Relaxed crystal structures

CuMg7O8 (P4/mmm), relaxed in r2SCAN+U:
{"group": "P4/mmm", "cell": {"a": 4.17, "c": 8.558}, "sites": [["Cu", "1a", 0, 0, 0], ["Mg", "1b", 0, 0, 0.5], ["Mg", "1c", 0.5, 0.5, 0], ["Mg", "1d", 0.5, 0.5, 0.5], ["Mg", "4i", 0, 0.5, 0.2517], ["O", "2e", 0, 0.5, 0.5], ["O", "2f", 0, 0.5, 0], ["O", "2g", 0, 0, 0.2583], ["O", "2h", 0.5, 0.5, 0.2479]]}
